Relaxed structures from a DFT study of ZnEt2 adsorbed on bare rutile SnO2(110)

They can include metastable forms and reference structures, such as a clean host or a free molecule. Learned potentials proposed many of the starting structures, and made any amorphous part.

A slab (C4H10O96Sn48Zn), relaxed in r2SCAN+rVV10 with the first 72 atoms held:
159
Lattice="11.7086 0 0 4.0184 10.9974 0 0 0 37" pbc="T T F"
O 7.163 0.916 5
O 9.784 2.749 5
O 12.405 4.582 5
O 3.318 6.415 5
O 5.939 8.248 5
O 8.56 10.081 5
Sn 5.852 0 6.164
Sn 8.473 1.833 6.164
Sn 11.095 3.666 6.164
Sn 13.716 5.498 6.164
Sn 4.628 7.331 6.164
Sn 7.25 9.164 6.164
O 9.682 0.104 6.285
O 4.644 1.728 6.286
O 12.303 1.937 6.285
O 7.265 3.561 6.286
O 3.216 3.77 6.285
O 9.886 5.394 6.286
O 5.837 5.603 6.285
O 12.507 7.226 6.286
O 8.458 7.436 6.285
O 3.42 9.059 6.286
O 11.079 9.269 6.285
O 6.041 10.892 6.286
Sn 11.706 0 6.57
Sn 2.619 1.833 6.57
Sn 5.24 3.666 6.57
Sn 7.861 5.498 6.57
Sn 10.482 7.331 6.57
Sn 13.104 9.164 6.57
O 7.163 0.916 7.616
O 9.784 2.749 7.616
O 12.405 4.582 7.616
O 3.318 6.415 7.616
O 5.939 8.248 7.616
O 8.56 10.08 7.616
O 11.706 0 8.556
O 2.619 1.833 8.556
O 5.24 3.666 8.556
O 7.861 5.499 8.556
O 10.482 7.332 8.556
O 13.103 9.165 8.556
Sn 7.163 0.916 9.634
Sn 9.784 2.749 9.634
Sn 12.405 4.582 9.634
Sn 3.317 6.415 9.634
Sn 5.939 8.248 9.634
Sn 8.56 10.081 9.634
O 9.226 0.756 9.745
O 5.099 1.077 9.744
O 11.848 2.589 9.745
O 7.72 2.91 9.744
O 2.76 4.421 9.745
O 10.341 4.743 9.744
O 5.381 6.254 9.745
O 12.962 6.576 9.744
O 8.002 8.087 9.745
O 3.875 8.409 9.744
O 10.623 9.92 9.745
O 6.496 10.242 9.744
Sn 1.308 0.916 9.898
Sn 3.929 2.749 9.898
Sn 6.551 4.582 9.898
Sn 9.172 6.415 9.898
Sn 11.793 8.248 9.898
Sn 14.414 10.081 9.898
O 11.706 0 11.166
O 2.619 1.833 11.166
O 5.24 3.666 11.166
O 7.861 5.498 11.166
O 10.482 7.331 11.166
O 13.104 9.164 11.166
O 7.174 0.917 11.722
O 9.791 2.746 11.73
O 12.4 4.571 11.724
O 3.315 6.416 11.72
O 5.936 8.252 11.721
O 8.557 10.083 11.719
Sn 5.856 0 12.979
Sn 8.477 1.837 13.003
Sn 11.091 3.663 13.017
Sn 13.712 5.497 12.984
Sn 4.628 7.328 12.985
Sn 7.25 9.163 12.987
O 4.688 1.672 13.132
O 7.302 3.507 13.149
O 3.179 3.828 13.142
O 5.795 5.659 13.145
O 12.544 7.172 13.14
O 8.418 7.493 13.144
O 3.458 9.002 13.145
O 11.04 9.325 13.141
O 9.645 0.157 13.159
Sn 2.627 1.835 13.231
O 12.267 1.987 13.17
O 9.923 5.34 13.153
Sn 13.101 9.161 13.243
O 6.079 10.836 13.154
Sn 15.723 10.993 13.236
Sn 5.242 3.665 13.256
Sn 7.86 5.499 13.252
Sn 10.482 7.331 13.252
O 7.153 0.912 14.331
O 12.416 4.598 14.332
O 3.317 6.421 14.333
O 5.939 8.244 14.331
O 8.563 10.08 14.329
O 9.77 2.75 14.358
O 2.67 1.825 15.249
O 5.236 3.661 15.281
O 7.845 5.515 15.274
O 10.475 7.351 15.274
O 13.101 9.144 15.266
O 4.02 10.957 15.268
Sn 7.154 0.912 16.313
Sn 12.413 4.582 16.322
Sn 3.32 6.42 16.316
Sn 5.945 8.24 16.312
Sn 8.563 10.074 16.309
Sn 9.78 2.761 16.367
O 11.836 2.627 16.457
O 10.395 4.706 16.547
O 9.182 0.792 16.587
Sn 1.329 0.928 16.591
O 5.123 1.012 16.637
O 7.737 2.842 16.602
O 2.731 4.478 16.606
O 5.34 6.311 16.62
O 13.011 6.526 16.616
O 7.961 8.147 16.634
O 3.922 8.37 16.628
O 10.585 9.97 16.608
O 6.525 10.191 16.566
Sn 3.929 2.751 16.741
Sn 6.55 4.574 16.726
Sn 9.175 6.41 16.712
Sn 11.791 8.241 16.731
Sn 14.391 10.072 16.679
O 11.714 0.046 17.864
O 2.554 1.835 17.874
O 5.234 3.67 17.908
O 7.879 5.477 17.888
O 10.484 7.32 17.897
O 13.115 9.17 17.892
H 10.195 2.503 18.484
H 12.413 3.916 18.802
H 10.947 4.881 19.181
H 6.712 10.341 19.348
C 10.718 2.704 19.465
C 11.521 3.993 19.454
H 5.387 9.179 19.498
Zn 11.77 1.023 19.623
C 6.032 9.863 20.056
H 9.899 2.782 20.185
H 11.933 4.172 20.45
H 6.637 9.257 20.742
C 5.218 10.898 20.812
H 1.832 0.605 21.357
H 4.516 10.445 21.517

A slab (C4H10O96Sn48Zn), relaxed in r2SCAN+rVV10 with the first 72 atoms held:
159
Lattice="11.7086 0 0 4.0184 10.9974 0 0 0 37" pbc="T T F"
O 7.163 0.916 5
O 9.784 2.749 5
O 12.405 4.582 5
O 3.318 6.415 5
O 5.939 8.248 5
O 8.56 10.081 5
Sn 5.852 0 6.164
Sn 8.473 1.833 6.164
Sn 11.095 3.666 6.164
Sn 13.716 5.498 6.164
Sn 4.628 7.331 6.164
Sn 7.25 9.164 6.164
O 9.682 0.104 6.285
O 4.644 1.728 6.286
O 12.303 1.937 6.285
O 7.265 3.561 6.286
O 3.216 3.77 6.285
O 9.886 5.394 6.286
O 5.837 5.603 6.285
O 12.507 7.226 6.286
O 8.458 7.436 6.285
O 3.42 9.059 6.286
O 11.079 9.269 6.285
O 6.041 10.892 6.286
Sn 11.706 0 6.57
Sn 2.619 1.833 6.57
Sn 5.24 3.666 6.57
Sn 7.861 5.498 6.57
Sn 10.482 7.331 6.57
Sn 13.104 9.164 6.57
O 7.163 0.916 7.616
O 9.784 2.749 7.616
O 12.405 4.582 7.616
O 3.318 6.415 7.616
O 5.939 8.248 7.616
O 8.56 10.08 7.616
O 11.706 0 8.556
O 2.619 1.833 8.556
O 5.24 3.666 8.556
O 7.861 5.499 8.556
O 10.482 7.332 8.556
O 13.103 9.165 8.556
Sn 7.163 0.916 9.634
Sn 9.784 2.749 9.634
Sn 12.405 4.582 9.634
Sn 3.317 6.415 9.634
Sn 5.939 8.248 9.634
Sn 8.56 10.081 9.634
O 9.226 0.756 9.745
O 5.099 1.077 9.744
O 11.848 2.589 9.745
O 7.72 2.91 9.744
O 2.76 4.421 9.745
O 10.341 4.743 9.744
O 5.381 6.254 9.745
O 12.962 6.576 9.744
O 8.002 8.087 9.745
O 3.875 8.409 9.744
O 10.623 9.92 9.745
O 6.496 10.242 9.744
Sn 1.308 0.916 9.898
Sn 3.929 2.749 9.898
Sn 6.551 4.582 9.898
Sn 9.172 6.415 9.898
Sn 11.793 8.248 9.898
Sn 14.414 10.081 9.898
O 11.706 0 11.166
O 2.619 1.833 11.166
O 5.24 3.666 11.166
O 7.861 5.498 11.166
O 10.482 7.331 11.166
O 13.104 9.164 11.166
O 7.16 0.917 11.727
O 9.794 2.738 11.726
O 12.412 4.57 11.726
O 3.318 6.415 11.726
O 5.932 8.262 11.727
O 8.551 10.092 11.728
Sn 8.468 1.834 12.99
Sn 11.094 3.666 12.991
Sn 13.715 5.503 12.99
Sn 4.628 7.326 12.991
Sn 7.25 9.165 12.995
Sn 9.876 10.995 12.995
O 9.636 0.158 13.152
O 4.687 1.674 13.161
Sn 2.633 1.843 13.215
O 12.271 1.986 13.207
O 7.303 3.506 13.161
O 3.18 3.83 13.156
O 9.926 5.336 13.158
O 5.799 5.658 13.164
O 12.546 7.172 13.162
O 8.418 7.492 13.163
O 3.455 8.999 13.157
O 11.042 9.323 13.165
O 6.074 10.848 13.207
Sn 15.71 10.988 13.212
Sn 5.245 3.669 13.261
Sn 7.863 5.499 13.258
Sn 10.482 7.33 13.259
Sn 13.1 9.161 13.263
O 9.779 2.75 14.337
O 12.405 4.589 14.338
O 5.934 8.242 14.335
O 8.568 10.081 14.34
O 7.167 0.918 14.354
O 3.316 6.41 14.352
O 2.675 1.885 15.266
O 5.235 3.66 15.301
O 7.868 5.491 15.292
O 10.488 7.324 15.293
O 13.113 9.168 15.304
O 15.654 10.963 15.254
Sn 7.175 0.914 16.342
Sn 9.769 2.768 16.317
Sn 12.392 4.602 16.318
Sn 3.319 6.398 16.339
Sn 5.94 8.236 16.317
Sn 8.577 10.063 16.324
Sn 1.288 0.935 16.419
O 11.815 2.635 16.541
O 6.517 10.211 16.52
O 7.751 2.853 16.635
O 5.335 6.296 16.627
O 13.01 6.524 16.641
O 10.607 9.98 16.624
O 9.231 0.82 16.686
O 5.121 1.018 16.68
O 2.7 4.435 16.676
Sn 6.546 4.58 16.745
O 10.382 4.683 16.675
Sn 9.17 6.418 16.74
O 7.953 8.144 16.655
Sn 11.8 8.253 16.747
O 3.919 8.363 16.674
Sn 3.944 2.744 16.752
Sn 14.417 10.069 16.756
O 0.17 0.054 17.893
O 2.492 1.715 17.904
O 5.222 3.659 17.942
O 7.85 5.507 17.92
O 10.478 7.346 17.918
O 13.12 9.177 17.948
H 7.736 10.43 18.852
H 5.914 8.535 19.011
Zn 1.691 0.473 19.186
H 7.485 7.998 19.576
C 6.686 8.721 19.78
C 7.194 10.119 19.756
H 14.665 10.596 20.212
H 6.244 8.465 20.744
H 4.047 9.288 20.656
H 7.696 10.463 20.655
C 15.426 10.293 20.928
C 0.834 0.272 21.011
H 0.535 1.324 21.064
H 1.583 0.05 21.764
H 14.958 10.203 21.918

A slab (C4H10O96Sn48Zn), relaxed in r2SCAN+rVV10 with the first 72 atoms held:
159
Lattice="11.7086 0 0 4.0184 10.9974 0 0 0 37" pbc="T T F"
O 7.163 0.916 5
O 9.784 2.749 5
O 12.405 4.582 5
O 3.318 6.415 5
O 5.939 8.248 5
O 8.56 10.081 5
Sn 5.852 0 6.164
Sn 8.473 1.833 6.164
Sn 11.095 3.666 6.164
Sn 13.716 5.498 6.164
Sn 4.628 7.331 6.164
Sn 7.25 9.164 6.164
O 9.682 0.104 6.285
O 4.644 1.728 6.286
O 12.303 1.937 6.285
O 7.265 3.561 6.286
O 3.216 3.77 6.285
O 9.886 5.394 6.286
O 5.837 5.603 6.285
O 12.507 7.226 6.286
O 8.458 7.436 6.285
O 3.42 9.059 6.286
O 11.079 9.269 6.285
O 6.041 10.892 6.286
Sn 11.706 0 6.57
Sn 2.619 1.833 6.57
Sn 5.24 3.666 6.57
Sn 7.861 5.498 6.57
Sn 10.482 7.331 6.57
Sn 13.104 9.164 6.57
O 7.163 0.916 7.616
O 9.784 2.749 7.616
O 12.405 4.582 7.616
O 3.318 6.415 7.616
O 5.939 8.248 7.616
O 8.56 10.08 7.616
O 11.706 0 8.556
O 2.619 1.833 8.556
O 5.24 3.666 8.556
O 7.861 5.499 8.556
O 10.482 7.332 8.556
O 13.103 9.165 8.556
Sn 7.163 0.916 9.634
Sn 9.784 2.749 9.634
Sn 12.405 4.582 9.634
Sn 3.317 6.415 9.634
Sn 5.939 8.248 9.634
Sn 8.56 10.081 9.634
O 9.226 0.756 9.745
O 5.099 1.077 9.744
O 11.848 2.589 9.745
O 7.72 2.91 9.744
O 2.76 4.421 9.745
O 10.341 4.743 9.744
O 5.381 6.254 9.745
O 12.962 6.576 9.744
O 8.002 8.087 9.745
O 3.875 8.409 9.744
O 10.623 9.92 9.745
O 6.496 10.242 9.744
Sn 1.308 0.916 9.898
Sn 3.929 2.749 9.898
Sn 6.551 4.582 9.898
Sn 9.172 6.415 9.898
Sn 11.793 8.248 9.898
Sn 14.414 10.081 9.898
O 11.706 0 11.166
O 2.619 1.833 11.166
O 5.24 3.666 11.166
O 7.861 5.498 11.166
O 10.482 7.331 11.166
O 13.104 9.164 11.166
O 7.164 0.918 11.728
O 9.792 2.738 11.728
O 12.411 4.57 11.727
O 3.316 6.416 11.726
O 5.93 8.261 11.726
O 8.551 10.093 11.726
Sn 5.858 -0.001 12.991
Sn 8.469 1.836 12.995
Sn 11.093 3.666 12.993
Sn 13.715 5.504 12.991
Sn 4.628 7.326 12.989
Sn 7.25 9.165 12.988
O 9.638 0.159 13.158
O 4.688 1.674 13.156
Sn 2.633 1.843 13.214
O 12.27 1.984 13.206
O 7.302 3.508 13.166
O 3.18 3.831 13.157
O 9.925 5.337 13.162
O 5.798 5.658 13.164
O 12.544 7.173 13.165
O 8.417 7.494 13.158
O 3.455 9 13.157
O 11.041 9.324 13.163
O 6.073 10.845 13.206
Sn 15.711 10.988 13.214
Sn 5.244 3.669 13.262
Sn 7.863 5.501 13.259
Sn 10.48 7.331 13.259
Sn 13.099 9.162 13.261
O 9.777 2.75 14.341
O 12.407 4.589 14.336
O 5.939 8.241 14.334
O 8.567 10.078 14.335
O 7.16 0.916 14.356
O 3.318 6.417 14.352
O 2.682 1.874 15.259
O 5.232 3.66 15.303
O 7.862 5.505 15.294
O 10.476 7.334 15.294
O 13.108 9.172 15.301
O 15.664 10.956 15.261
Sn 7.158 0.919 16.343
Sn 9.774 2.763 16.324
Sn 12.399 4.598 16.315
Sn 3.317 6.421 16.339
Sn 5.948 8.233 16.311
Sn 8.572 10.064 16.314
Sn 1.312 0.915 16.427
O 11.824 2.626 16.527
O 6.526 10.203 16.526
O 7.747 2.851 16.634
O 5.336 6.305 16.633
O 13.008 6.532 16.627
O 10.592 9.98 16.636
O 9.213 0.816 16.686
O 5.099 1.013 16.684
O 2.71 4.458 16.677
Sn 6.545 4.579 16.743
O 10.388 4.682 16.676
Sn 9.173 6.415 16.749
O 7.957 8.152 16.683
Sn 11.798 8.252 16.744
O 3.931 8.385 16.669
Sn 3.929 2.757 16.758
Sn 14.408 10.08 16.753
O 0.141 0.081 17.892
O 2.471 1.751 17.897
O 5.229 3.652 17.942
O 7.855 5.494 17.92
O 10.487 7.34 17.921
O 13.121 9.173 17.941
H 10.205 2.069 19.236
H 11.297 3.482 19.246
Zn 1.244 0.973 19.29
H 7.093 9.555 19.34
H 4.115 0 19.405
C 10.82 2.72 19.87
C 7.498 10.332 19.99
H 10.12 3.264 20.522
C 2.406 0.095 20.724
C 11.799 1.941 20.694
H 8.142 9.821 20.723
H 2.767 0.928 21.32
H 11.367 1.137 21.285
H 12.501 2.542 21.268
H 5.719 10.477 21.28

A slab (C4H10O96Sn48Zn), relaxed in r2SCAN+rVV10 with the first 72 atoms held:
159
Lattice="11.7086 0 0 4.0184 10.9974 0 0 0 37" pbc="T T F"
O 7.163 0.916 5
O 9.784 2.749 5
O 12.405 4.582 5
O 3.318 6.415 5
O 5.939 8.248 5
O 8.56 10.081 5
Sn 5.852 0 6.164
Sn 8.473 1.833 6.164
Sn 11.095 3.666 6.164
Sn 13.716 5.498 6.164
Sn 4.628 7.331 6.164
Sn 7.25 9.164 6.164
O 9.682 0.104 6.285
O 4.644 1.728 6.286
O 12.303 1.937 6.285
O 7.265 3.561 6.286
O 3.216 3.77 6.285
O 9.886 5.394 6.286
O 5.837 5.603 6.285
O 12.507 7.226 6.286
O 8.458 7.436 6.285
O 3.42 9.059 6.286
O 11.079 9.269 6.285
O 6.041 10.892 6.286
Sn 11.706 0 6.57
Sn 2.619 1.833 6.57
Sn 5.24 3.666 6.57
Sn 7.861 5.498 6.57
Sn 10.482 7.331 6.57
Sn 13.104 9.164 6.57
O 7.163 0.916 7.616
O 9.784 2.749 7.616
O 12.405 4.582 7.616
O 3.318 6.415 7.616
O 5.939 8.248 7.616
O 8.56 10.08 7.616
O 11.706 0 8.556
O 2.619 1.833 8.556
O 5.24 3.666 8.556
O 7.861 5.499 8.556
O 10.482 7.332 8.556
O 13.103 9.165 8.556
Sn 7.163 0.916 9.634
Sn 9.784 2.749 9.634
Sn 12.405 4.582 9.634
Sn 3.317 6.415 9.634
Sn 5.939 8.248 9.634
Sn 8.56 10.081 9.634
O 9.226 0.756 9.745
O 5.099 1.077 9.744
O 11.848 2.589 9.745
O 7.72 2.91 9.744
O 2.76 4.421 9.745
O 10.341 4.743 9.744
O 5.381 6.254 9.745
O 12.962 6.576 9.744
O 8.002 8.087 9.745
O 3.875 8.409 9.744
O 10.623 9.92 9.745
O 6.496 10.242 9.744
Sn 1.308 0.916 9.898
Sn 3.929 2.749 9.898
Sn 6.551 4.582 9.898
Sn 9.172 6.415 9.898
Sn 11.793 8.248 9.898
Sn 14.414 10.081 9.898
O 11.706 0 11.166
O 2.619 1.833 11.166
O 5.24 3.666 11.166
O 7.861 5.498 11.166
O 10.482 7.331 11.166
O 13.104 9.164 11.166
O 7.163 0.918 11.718
O 9.781 2.748 11.714
O 12.418 4.594 11.719
O 3.316 6.416 11.735
O 5.925 8.24 11.72
O 8.56 10.082 11.714
Sn 5.852 0 12.982
Sn 8.473 1.834 12.984
Sn 11.096 3.668 12.965
Sn 2.016 5.506 13.024
Sn 4.618 7.325 13.02
Sn 7.246 9.163 12.971
O 9.642 0.164 13.135
O 4.683 1.671 13.137
O 12.263 1.993 13.132
O 7.306 3.505 13.138
O 9.923 5.338 13.135
O 8.418 7.493 13.133
O 11.038 9.327 13.135
O 6.079 10.837 13.136
Sn 11.706 0.002 13.246
Sn 2.618 1.832 13.246
Sn 5.241 3.664 13.248
O 3.179 3.824 13.153
Sn 7.862 5.5 13.247
O 5.799 5.655 13.153
O 12.543 7.176 13.155
Sn 10.48 7.332 13.246
O 3.455 9.009 13.156
Sn 13.102 9.168 13.248
O 7.163 0.917 14.33
O 9.782 2.748 14.325
O 12.382 4.566 14.308
O 5.955 8.257 14.315
O 8.566 10.083 14.321
O 3.321 6.418 14.386
O 11.696 0.029 15.266
O 2.624 1.81 15.263
O 5.267 3.635 15.267
O 7.879 5.488 15.267
O 10.456 7.351 15.264
O 13.08 9.205 15.267
Sn 7.163 0.919 16.31
Sn 9.775 2.745 16.307
Sn 12.385 4.571 16.285
Sn 5.955 8.261 16.293
Sn 8.57 10.089 16.303
Sn 3.302 6.406 16.426
O 2.688 4.434 16.488
O 12.946 6.505 16.485
O 9.184 0.806 16.63
O 5.143 1.031 16.621
O 11.794 2.635 16.61
O 7.751 2.855 16.626
O 10.364 4.68 16.605
O 5.378 6.332 16.56
O 7.98 8.155 16.585
O 3.945 8.384 16.551
O 10.595 9.981 16.625
O 6.548 10.202 16.568
Sn 1.31 0.919 16.714
Sn 3.918 2.758 16.695
Sn 6.549 4.599 16.698
Sn 9.172 6.419 16.718
Sn 11.796 8.237 16.694
Sn 14.428 10.077 16.695
O 2.617 1.845 17.887
O 5.179 3.755 17.874
O 7.846 5.52 17.891
O 10.494 7.327 17.888
O 13.17 9.073 17.873
O 4.033 10.973 17.889
H 2.914 7.336 18.505
H 4.035 5.773 18.562
H 2.024 4.544 19.048
C 3.2 6.373 18.965
H 6.079 9.527 19.102
H 12.781 6.045 19.237
H 7.099 8.053 19.164
C 13.726 5.551 19.475
C 6.681 8.88 19.749
H 7.534 9.484 20.082
Zn 4.425 7.326 20.18
H 2.041 5.416 20.557
C 5.85 8.362 20.934
H 5.452 9.191 21.523
H 6.457 7.746 21.6

A slab (C4H10O96Sn48Zn), relaxed in r2SCAN+rVV10 with the first 72 atoms held:
159
Lattice="11.7086 0 0 4.0184 10.9974 0 0 0 37" pbc="T T F"
O 7.163 0.916 5
O 9.784 2.749 5
O 12.405 4.582 5
O 3.318 6.415 5
O 5.939 8.248 5
O 8.56 10.081 5
Sn 5.852 0 6.164
Sn 8.473 1.833 6.164
Sn 11.095 3.666 6.164
Sn 13.716 5.498 6.164
Sn 4.628 7.331 6.164
Sn 7.25 9.164 6.164
O 9.682 0.104 6.285
O 4.644 1.728 6.286
O 12.303 1.937 6.285
O 7.265 3.561 6.286
O 3.216 3.77 6.285
O 9.886 5.394 6.286
O 5.837 5.603 6.285
O 12.507 7.226 6.286
O 8.458 7.436 6.285
O 3.42 9.059 6.286
O 11.079 9.269 6.285
O 6.041 10.892 6.286
Sn 11.706 0 6.57
Sn 2.619 1.833 6.57
Sn 5.24 3.666 6.57
Sn 7.861 5.498 6.57
Sn 10.482 7.331 6.57
Sn 13.104 9.164 6.57
O 7.163 0.916 7.616
O 9.784 2.749 7.616
O 12.405 4.582 7.616
O 3.318 6.415 7.616
O 5.939 8.248 7.616
O 8.56 10.08 7.616
O 11.706 0 8.556
O 2.619 1.833 8.556
O 5.24 3.666 8.556
O 7.861 5.499 8.556
O 10.482 7.332 8.556
O 13.103 9.165 8.556
Sn 7.163 0.916 9.634
Sn 9.784 2.749 9.634
Sn 12.405 4.582 9.634
Sn 3.317 6.415 9.634
Sn 5.939 8.248 9.634
Sn 8.56 10.081 9.634
O 9.226 0.756 9.745
O 5.099 1.077 9.744
O 11.848 2.589 9.745
O 7.72 2.91 9.744
O 2.76 4.421 9.745
O 10.341 4.743 9.744
O 5.381 6.254 9.745
O 12.962 6.576 9.744
O 8.002 8.087 9.745
O 3.875 8.409 9.744
O 10.623 9.92 9.745
O 6.496 10.242 9.744
Sn 1.308 0.916 9.898
Sn 3.929 2.749 9.898
Sn 6.551 4.582 9.898
Sn 9.172 6.415 9.898
Sn 11.793 8.248 9.898
Sn 14.414 10.081 9.898
O 11.706 0 11.166
O 2.619 1.833 11.166
O 5.24 3.666 11.166
O 7.861 5.498 11.166
O 10.482 7.331 11.166
O 13.104 9.164 11.166
O 7.163 0.917 11.735
O 9.772 2.759 11.732
O 12.391 4.602 11.73
O 3.316 6.417 11.73
O 5.947 8.237 11.73
O 8.573 10.064 11.732
Sn 5.853 0.001 13.004
Sn 8.471 1.835 13.005
Sn 11.094 3.662 12.992
Sn 13.715 5.499 12.998
Sn 4.631 7.33 12.996
Sn 7.245 9.167 12.995
O 9.648 0.167 13.158
O 4.678 1.668 13.163
O 12.261 1.992 13.167
O 7.3 3.513 13.205
Sn 5.228 3.659 13.233
O 3.169 3.825 13.154
O 9.916 5.34 13.191
O 5.805 5.655 13.197
O 12.544 7.181 13.202
Sn 10.478 7.33 13.204
O 8.416 7.484 13.194
O 3.467 9.006 13.153
Sn 13.121 9.177 13.214
O 11.05 9.32 13.199
O 6.079 10.838 13.171
Sn 0.001 0.002 13.267
Sn 2.615 1.833 13.263
Sn 7.859 5.497 13.259
O 12.397 4.579 14.348
O 3.327 6.41 14.349
O 8.562 10.068 14.35
O 7.163 0.918 14.364
O 9.78 2.761 14.356
O 5.94 8.245 14.357
O 2.603 1.839 15.302
O 5.189 3.647 15.265
O 10.466 7.32 15.254
O 13.175 9.208 15.252
O 15.716 10.988 15.312
O 7.87 5.508 15.363
Sn 9.78 2.756 16.34
Sn 12.415 4.561 16.332
Sn 3.334 6.393 16.334
Sn 5.915 8.268 16.343
Sn 8.546 10.095 16.332
Sn 7.155 0.923 16.357
Sn 11.856 8.236 16.455
O 7.755 2.887 16.647
Sn 6.483 4.539 16.619
O 5.374 6.307 16.647
O 12.994 6.522 16.559
O 10.591 9.946 16.615
O 6.529 10.186 16.642
O 9.176 0.808 16.667
O 5.134 1.024 16.654
O 11.789 2.647 16.656
O 2.722 4.475 16.683
O 10.37 4.741 16.698
Sn 9.215 6.467 16.681
O 7.979 8.126 16.705
O 3.875 8.341 16.692
Sn 1.29 0.911 16.755
Sn 3.901 2.73 16.767
Sn 14.407 10.093 16.783
O 2.599 1.817 17.941
O 5.259 3.672 17.904
O 7.851 5.511 17.946
O 10.58 7.455 17.907
O 12.944 9.135 17.896
O 15.708 10.993 17.956
H 6.399 0.933 19.041
Zn 11.142 8.901 19.091
H 8.151 0.688 19.287
H 8.714 3.392 19.408
C 7.871 5.373 19.382
H 9.918 4.698 19.519
H 6.871 5.05 19.68
C 7.17 0.662 19.775
C 8.92 4.38 19.827
H 8.057 6.362 19.811
C 10.912 10.294 20.411
H 7.157 1.472 20.512
H 8.912 4.288 20.915
H 9.915 10.271 20.855
H 11.627 10.105 21.216

A slab (C4H10O96Sn48Zn), relaxed in r2SCAN+rVV10 with the first 72 atoms held:
159
Lattice="11.7086 0 0 4.0184 10.9974 0 0 0 37" pbc="T T F"
O 7.163 0.916 5
O 9.784 2.749 5
O 12.405 4.582 5
O 3.318 6.415 5
O 5.939 8.248 5
O 8.56 10.081 5
Sn 5.852 0 6.164
Sn 8.473 1.833 6.164
Sn 11.095 3.666 6.164
Sn 13.716 5.498 6.164
Sn 4.628 7.331 6.164
Sn 7.25 9.164 6.164
O 9.682 0.104 6.285
O 4.644 1.728 6.286
O 12.303 1.937 6.285
O 7.265 3.561 6.286
O 3.216 3.77 6.285
O 9.886 5.394 6.286
O 5.837 5.603 6.285
O 12.507 7.226 6.286
O 8.458 7.436 6.285
O 3.42 9.059 6.286
O 11.079 9.269 6.285
O 6.041 10.892 6.286
Sn 11.706 0 6.57
Sn 2.619 1.833 6.57
Sn 5.24 3.666 6.57
Sn 7.861 5.498 6.57
Sn 10.482 7.331 6.57
Sn 13.104 9.164 6.57
O 7.163 0.916 7.616
O 9.784 2.749 7.616
O 12.405 4.582 7.616
O 3.318 6.415 7.616
O 5.939 8.248 7.616
O 8.56 10.08 7.616
O 11.706 0 8.556
O 2.619 1.833 8.556
O 5.24 3.666 8.556
O 7.861 5.499 8.556
O 10.482 7.332 8.556
O 13.103 9.165 8.556
Sn 7.163 0.916 9.634
Sn 9.784 2.749 9.634
Sn 12.405 4.582 9.634
Sn 3.317 6.415 9.634
Sn 5.939 8.248 9.634
Sn 8.56 10.081 9.634
O 9.226 0.756 9.745
O 5.099 1.077 9.744
O 11.848 2.589 9.745
O 7.72 2.91 9.744
O 2.76 4.421 9.745
O 10.341 4.743 9.744
O 5.381 6.254 9.745
O 12.962 6.576 9.744
O 8.002 8.087 9.745
O 3.875 8.409 9.744
O 10.623 9.92 9.745
O 6.496 10.242 9.744
Sn 1.308 0.916 9.898
Sn 3.929 2.749 9.898
Sn 6.551 4.582 9.898
Sn 9.172 6.415 9.898
Sn 11.793 8.248 9.898
Sn 14.414 10.081 9.898
O 11.706 0 11.166
O 2.619 1.833 11.166
O 5.24 3.666 11.166
O 7.861 5.498 11.166
O 10.482 7.331 11.166
O 13.104 9.164 11.166
O 7.159 0.921 11.726
O 9.789 2.743 11.726
O 12.408 4.575 11.725
O 3.318 6.42 11.726
O 5.931 8.262 11.728
O 8.548 10.091 11.726
Sn 5.855 -0.001 12.988
Sn 8.468 1.836 12.99
Sn 11.093 3.668 12.991
Sn 13.715 5.504 12.986
Sn 4.629 7.33 12.996
Sn 7.247 9.165 12.998
O 9.636 0.161 13.143
O 3.178 3.83 13.146
O 4.685 1.675 13.161
Sn 2.628 1.843 13.219
O 12.268 1.99 13.187
O 7.302 3.507 13.164
O 9.925 5.338 13.159
O 5.798 5.658 13.157
O 12.546 7.173 13.163
O 8.418 7.494 13.155
O 3.455 9.003 13.161
O 11.04 9.325 13.153
O 6.073 10.847 13.199
Sn 15.71 10.993 13.215
Sn 5.241 3.67 13.259
Sn 7.861 5.502 13.257
Sn 10.48 7.333 13.256
Sn 13.099 9.165 13.26
O 7.166 0.914 14.349
O 9.78 2.748 14.338
O 12.407 4.585 14.337
O 3.318 6.404 14.344
O 5.941 8.236 14.344
O 8.572 10.078 14.333
O 2.652 1.89 15.261
O 5.225 3.669 15.296
O 7.862 5.5 15.288
O 10.481 7.335 15.287
O 13.099 9.187 15.297
O 15.653 10.993 15.25
Sn 7.17 0.912 16.335
Sn 9.767 2.768 16.318
Sn 12.392 4.604 16.317
Sn 3.32 6.403 16.327
Sn 5.942 8.244 16.334
Sn 8.567 10.074 16.313
Sn 1.287 0.937 16.461
O 6.524 10.215 16.492
O 5.119 1.02 16.648
O 11.809 2.643 16.571
O 7.745 2.852 16.622
O 5.334 6.305 16.632
O 13.011 6.531 16.618
O 3.909 8.366 16.605
O 10.592 9.981 16.635
O 9.218 0.821 16.681
O 2.702 4.449 16.673
Sn 6.542 4.583 16.736
O 10.378 4.689 16.653
Sn 9.169 6.424 16.737
O 7.96 8.156 16.653
Sn 11.801 8.257 16.738
Sn 3.933 2.745 16.752
Sn 14.423 10.078 16.752
O 0.16 0.015 17.879
O 2.528 1.717 17.89
O 5.227 3.656 17.93
O 7.85 5.506 17.91
O 10.491 7.336 17.908
O 13.125 9.172 17.932
H 5.53 8.556 18.655
Zn 1.799 0.399 19.238
H 7.803 9.914 19.187
H 6.847 7.649 19.441
C 6.174 8.507 19.555
C 6.902 9.81 19.808
H 12.015 2.006 20.294
H 5.464 8.276 20.352
H 14.817 10.777 20.456
H 7.212 9.906 20.848
C 0.697 1.16 20.862
C 11.412 0.129 21.288
H 1.459 1.44 21.583
H 4.204 10.264 21.752
H 10.729 0.551 22.038

The free adsorbate (C4H10Zn), relaxed in r2SCAN+rVV10:
15
C4H10Zn
Zn 0.52 0.543 -0.058
C 1.204 -2.163 -0.927
C 1.766 -0.744 -0.778
H 1.946 -2.855 -1.337
H 0.879 -2.574 0.031
H 0.339 -2.19 -1.594
H 2.116 -0.377 -1.749
H 2.653 -0.759 -0.134
C -2.109 1.219 1.027
C -0.742 1.813 0.664
H -2.023 0.432 1.779
H -2.788 1.975 1.431
H -2.603 0.777 0.159
H -0.868 2.623 -0.063
H -0.292 2.28 1.547
